Relaxed surfaces of Zr5Sn3O (P63/mcm)

Miller indices refer to the conventional cell with roughly a = 8.4 Å, c = 5.7 Å. A slab's termination, or an adsorbate's site, needn't be the most stable one. Unless it was free, the lattice is the bulk crystal's, which may come from another functional.

A (10-10) slab (4 O, 12 Sn and 20 Zr atoms), relaxed in PBEsol:
36
Lattice="5.6997 0 0 0 8.3719 0 0 0 28.0953" pbc="T T F"
Sn 1.425 2.541 7.442
Sn 4.275 5.831 7.442
Zr 0 0 7.937
Zr 2.85 0 7.937
Zr 4.275 3.24 8.817
Zr 1.425 5.132 8.817
Sn 4.275 0.781 10.369
Zr 1.425 2.33 10.427
Zr 4.275 6.042 10.427
Sn 1.425 7.59 10.369
O 0 4.186 10.461
O 2.85 4.186 10.461
Zr 4.275 3.201 12.089
Zr 1.425 5.171 12.089
Zr 0 0 12.812
Zr 2.85 0 12.812
Sn 1.425 2.507 13.347
Sn 4.275 5.864 13.347
Sn 4.275 1.678 14.749
Sn 1.425 6.693 14.749
Zr 0 4.186 15.283
Zr 2.85 4.186 15.283
Zr 1.425 0.985 16.006
Zr 4.275 7.387 16.006
O 0 0 17.634
O 2.85 0 17.634
Zr 4.275 1.856 17.668
Sn 1.425 3.404 17.726
Sn 4.275 4.967 17.726
Zr 1.425 6.516 17.668
Zr 1.425 0.946 19.279
Zr 4.275 7.425 19.279
Zr 0 4.186 20.158
Zr 2.85 4.186 20.158
Sn 4.275 1.645 20.654
Sn 1.425 6.727 20.654

A (21-31) slab (10 O, 30 Sn and 50 Zr atoms), relaxed in PBEsol with the first 29 atoms held:
90
Lattice="10.128 0 0 2.9552 13.8312 0 0 0 26.9705" pbc="T T F"
Zr 3.195 1.685 11.336
Zr 6.668 0.739 11.65
Sn 8.403 5.404 11.683
O 4.811 6.018 12.061
Sn 11.348 6.633 12.439
Zr 2.955 11.298 12.473
Zr 6.428 10.352 12.787
Zr 8.272 2.745 12.885
Zr 3.22 4.606 13.134
Sn 1.011 2.286 13.196
Zr 4.035 7.937 13.242
Sn 7.426 13.374 13.157
O 6.415 8.025 13.296
Sn 5.404 2.675 13.435
Zr 8.796 8.112 13.35
Sn 11.82 13.763 13.397
Zr 9.61 11.443 13.459
Zr 4.559 13.304 13.708
Zr 6.403 5.697 13.805
Zr 9.875 4.752 14.119
Sn 11.611 9.416 14.153
O 8.019 10.031 14.531
Zr 3.208 1.479 14.943
Sn 4.428 10.645 14.909
Zr 6.68 0.533 15.257
Zr 11.479 6.758 15.354
Sn 7.679 3.555 15.627
Zr 6.428 8.618 15.604
Sn 4.219 6.298 15.665
Sn 8.043 12.648 7.401
Zr 6.887 2.995 7.48
Zr 4.952 8.165 8.047
Zr 10.211 2.339 8.141
Sn 11.117 5.215 8.088
Sn 7.859 8.267 8.083
Sn 5.252 5.356 8.242
Sn 2.089 8.656 8.341
O 0.041 0.035 8.441
Zr 7.884 0.054 8.437
Zr 9.918 10.567 8.446
Zr 2.356 0.164 8.575
Zr 8.188 5.304 8.676
Zr 3.118 3.4 8.793
Zr 6.375 10.668 8.949
Zr 3.057 11.661 8.966
Sn 5.166 1.336 9.074
O 1.572 1.978 9.783
Zr 9.954 7.251 9.861
Sn 8.131 2.685 10.029
Zr 3.216 6.402 10.252
Zr 8.038 12.53 10.395
Sn 4.242 9.371 10.627
Sn 10.921 12.134 10.735
Zr 10.147 0.591 10.765
Zr 10.936 3.96 10.839
O 3.164 3.969 10.925
Zr 5.576 4.133 10.942
Zr 6.366 7.381 10.888
Sn 8.528 9.674 10.884
Sn 5.194 12.47 10.989
Zr 11.461 9.295 11.193
Zr 7.245 11.91 15.649
O 9.667 12.086 15.662
Zr 9.876 1.613 15.846
Sn 1.934 3.919 15.788
Zr 12.027 12.082 15.752
Sn 8.591 6.682 15.954
Zr 4.805 3.49 16.204
Zr 9.586 9.667 16.306
Sn 4.721 13.362 16.575
Zr 2.906 8.785 16.698
O 8.313 0.207 16.811
Sn 4.697 0.865 17.539
Zr 6.44 5.402 17.589
Zr 9.845 4.437 17.673
Zr 9.706 12.634 17.8
Zr 4.657 10.718 17.905
Zr 7.529 2.027 18.01
O 9.762 2.073 18.134
Zr 1.997 2.245 18.174
Zr 2.821 5.414 18.199
Sn 10.742 7.513 18.192
Sn 7.593 10.681 18.357
Sn 4.962 7.767 18.494
Zr 7.865 7.871 18.518
Sn 11.844 10.804 18.486
Zr 12.777 13.668 18.455
O 1.348 4.092 18.909
Zr 5.959 12.996 19.131
Sn 4.903 3.393 19.183

A (21-30) slab (8 O, 24 Sn and 40 Zr atoms), relaxed in PBEsol:
72
Lattice="5.6997 0 0 0 22.1499 0 0 0 25.9614" pbc="T T F"
Sn 4.258 10.327 7.938
O 3.139 0.156 8.002
Sn 4.205 14.863 8.065
Zr 4.283 1.836 8.262
Sn 1.402 3.293 8.359
Zr 5.605 17.404 8.428
Zr 2.881 17.461 8.55
Zr 4.281 7.645 8.733
Sn 4.282 4.828 8.853
Zr 4.171 20.751 8.914
Zr 1.41 9.352 9.115
Zr 2.856 12.508 9.288
Zr 5.65 12.525 9.268
Zr 1.506 0.524 9.372
Sn 1.306 19.745 9.459
Sn 1.397 15.122 9.551
Zr 1.438 6.185 9.67
O 5.677 7.94 10.4
O 2.879 7.951 10.403
Sn 4.306 18.347 10.842
Sn 4.348 0.711 10.864
Zr 2.866 3.242 11.011
Zr 0.014 3.284 11.043
Zr 4.244 9.746 10.994
Zr 4.255 15.45 11.161
Sn 1.382 11.131 11.404
Zr 4.284 6.408 11.542
Zr 1.436 17.318 11.643
Sn 4.276 12.649 11.888
Zr 0.007 20.587 12.043
Zr 2.834 20.583 11.955
Zr 1.432 8.283 12.179
Sn 1.443 1.013 12.326
Zr 1.415 14.066 12.314
Sn 1.442 5.388 12.48
O 2.825 15.837 12.956
O 5.675 15.806 13.005
Sn 4.291 4.105 13.481
Sn 4.293 8.48 13.635
Zr 4.265 17.577 13.648
Zr 4.282 1.209 13.782
Zr 2.857 11.056 13.918
Zr 5.684 11.059 14.006
Sn 1.427 18.994 14.073
Zr 4.286 14.325 14.319
Zr 1.434 3.084 14.42
Sn 4.232 20.512 14.558
Zr 1.405 16.192 14.801
Zr 2.864 6.209 14.919
Zr 0.016 6.251 14.951
Zr 1.394 21.897 14.967
Sn 1.498 8.782 15.097
Sn 1.456 13.296 15.119
O 0.029 1.542 15.559
O 2.827 1.553 15.561
Zr 4.288 3.308 16.291
Sn 4.247 16.521 16.41
Sn 4.156 11.898 16.503
Zr 4.356 8.969 16.589
Zr 0.006 19.135 16.674
Zr 2.8 19.118 16.693
Zr 4.26 0.141 16.847
Zr 1.322 10.891 17.047
Sn 1.432 4.665 17.108
Zr 1.431 1.848 17.228
Zr 0.031 14.181 17.411
Zr 2.755 14.238 17.533
Sn 4.252 6.2 17.603
Zr 1.433 7.656 17.7
Sn 1.355 16.78 17.897
O 0.29 9.337 17.96
Sn 1.408 21.316 18.023

A (21-32) slab (12 O, 36 Sn and 60 Zr atoms), relaxed in PBEsol with the first 36 atoms held:
108
Lattice="10.128 0 0 3.7126 17.2933 0 0 0 26.1934" pbc="T T F"
Sn 5.909 2.56 11.535
Zr 8.777 3.108 11.451
Sn 8.645 6.025 11.504
Zr 10.633 11.755 11.451
Zr 3.978 12.743 11.572
Zr 10.646 8.154 11.745
Sn 1.516 2.808 11.918
Zr 6.346 15.008 12.022
O 2.109 6.418 12.109
O 3.965 15.065 12.109
Zr 11.713 15.121 12.196
Sn 2.702 10.028 12.3
Zr 3.7 4.682 12.473
Zr 0.24 0.093 12.646
Sn 5.7 6.811 12.714
Sn 8.436 10.277 12.683
Zr 3.713 1.082 12.767
Zr 5.569 9.728 12.767
Zr 7.173 4.392 13.426
Zr 9.029 13.038 13.426
Zr 10.646 5.38 13.547
Sn 6.162 12.49 13.51
Sn 8.898 15.955 13.48
Zr 7.185 0.791 13.72
Sn 11.896 12.739 13.893
Zr 2.885 7.645 13.998
O 10.633 7.702 14.084
O 12.489 16.348 14.084
Zr 8.253 7.758 14.171
Sn 9.369 2.665 14.276
Zr 3.952 14.613 14.448
Zr 10.62 10.023 14.621
Zr 2.109 2.365 14.743
Sn 4.976 2.914 14.659
Zr 3.965 11.012 14.743
Sn 5.953 16.741 14.689
Zr 1.751 0.338 7.498
Sn 1.779 3.463 7.515
Zr 3.978 9.268 7.538
Sn 8.98 0.029 7.594
Sn 4.616 0.204 7.843
Zr 6.883 10.439 7.973
Sn 6.043 7.398 8.115
Zr 3.809 5.403 8.184
O 7.086 12.673 8.192
Zr 9.252 12.641 8.379
Sn 1.716 7.597 8.48
Zr 4.828 12.644 8.528
O 5.282 3.813 8.599
Zr 10.542 15.727 8.637
Zr 6.788 2.166 8.727
Sn 8.939 4.289 8.66
Zr 8.94 7.161 8.798
Zr 7.077 14.875 8.866
Sn 12.112 13.357 9.281
Zr 10.383 1.85 9.395
Sn 9.358 9.968 9.44
Zr 12.234 10.431 9.433
Zr 3.719 2.706 9.639
Zr 3.94 15.531 9.803
Zr 6.192 5.112 10.102
Sn 4.908 10.192 10.059
Sn 2.411 0.09 10.323
Zr 1.295 5.228 10.269
O 3.738 5.174 10.282
O 5.611 13.771 10.252
Sn 8.19 0.292 10.618
Zr 7.174 12.054 10.601
Zr 3.69 7.491 10.737
Zr 7.175 8.45 10.726
Zr 9.023 17.112 10.741
Sn 9.176 14.238 10.8
Sn 5.422 8.528 15.394
Zr 5.575 5.655 15.452
Zr 7.423 14.316 15.467
Zr 10.908 15.275 15.456
Sn 2.695 5.181 15.575
Zr 7.424 10.713 15.593
Zr 9.591 0.245 15.924
O 7.148 0.299 15.911
Sn 8.475 5.383 15.87
O 8.987 8.996 15.941
Zr 4.694 0.361 16.092
Sn 9.69 12.575 16.134
Zr 10.658 7.235 16.39
Zr 7.167 2.767 16.554
Zr 10.63 3.623 16.799
Zr 12.492 12.335 16.76
Sn 5.241 12.799 16.753
Sn 2.486 9.409 16.913
Zr 7.521 7.892 17.328
Zr 5.658 15.606 17.395
Sn 1.947 1.184 17.534
Zr 4.098 3.307 17.466
O 5.604 1.661 17.594
Zr 4.056 7.04 17.556
Zr 9.77 10.123 17.666
Sn 12.882 15.169 17.713
Zr 5.346 10.126 17.814
Zr 7.076 0.071 18.009
O 7.512 10.093 18.002
Sn 8.555 15.368 18.079
Zr 7.715 12.327 18.22
Sn 6.269 5.269 18.35
Sn 1.905 5.444 18.599
Sn 9.107 2.011 18.679
Zr 9.135 5.136 18.696
Zr 10.62 13.498 18.656

A (11-21) slab (8 O, 24 Sn and 40 Zr atoms), relaxed in PBEsol with the first 26 atoms held:
72
Lattice="10.128 0 0 -0.2525 10.1248 0 0 0 28.1684" pbc="T T F"
Zr 6.428 6.59 11.759
Zr 9.61 7.484 12.676
Zr 7.243 9.794 12.676
Zr 9.888 2.123 12.824
Zr 6.415 3.116 12.75
Zr 2.955 6.491 12.75
Zr 1.875 9.938 12.824
O 9.623 9.866 12.75
Zr 2.942 3.017 13.742
Sn 4.943 0.882 13.921
Sn 0.759 4.963 13.921
Sn 5.152 5.282 14.248
O 1.351 1.385 14.437
Zr 8.019 4.76 14.437
Zr 4.559 8.135 14.437
Sn 7.426 7.614 14.627
Sn 7.888 1.889 14.954
Sn 1.692 7.933 14.954
Zr 9.636 9.879 15.133
Zr 2.942 0.648 16.05
Zr 0.575 2.958 16.05
O 2.955 3.03 16.124
Zr 9.623 6.405 16.124
Zr 6.163 9.78 16.124
Zr 5.336 3.102 16.198
Zr 2.968 5.411 16.198
Sn 8.238 8.446 7.292
Zr 8.391 1.091 7.69
Sn 1.192 1.222 7.681
Zr 0.882 8.416 7.69
Sn 5.544 1.396 8.111
Sn 1.258 5.577 8.111
O 4.762 4.883 8.246
Zr 3.322 3.406 8.621
Zr 9.845 3.274 9.191
Zr 3.028 9.924 9.191
Zr 6.418 4.26 9.36
Zr 4.099 6.522 9.36
Zr 8.784 6.678 9.537
Zr 6.457 8.948 9.537
O 6.42 6.582 9.574
Zr 9.608 9.851 10.24
Sn 7.682 1.681 10.484
Sn 1.489 7.721 10.484
Sn 1.872 1.919 10.793
Zr 4.784 1.479 11.011
Zr 1.359 4.819 11.011
O 8.053 8.256 11.027
Sn 4.222 4.328 11.329
Sn 8.632 4.617 11.567
Sn 4.401 8.744 11.567
Zr 6.141 6.296 17.039
Sn 8.181 4.136 17.285
Sn 3.931 8.282 17.285
Sn 8.325 8.535 17.552
O 4.59 4.706 17.665
Zr 8.094 1.273 17.834
Zr 1.071 8.123 17.834
Sn 0.909 0.932 18.255
Zr 3.004 3.079 18.325
Sn 5.169 1.118 18.512
Sn 0.989 5.195 18.512
Zr 6.125 3.976 19.242
Zr 3.822 6.222 19.242
Zr 8.402 6.341 19.417
Zr 6.129 8.557 19.417
O 6.124 6.279 19.453
Zr 9.483 3.026 19.665
Zr 2.789 9.556 19.665
Zr 9.191 9.423 20.197
Sn 7.318 1.31 20.731
Sn 1.127 7.348 20.731
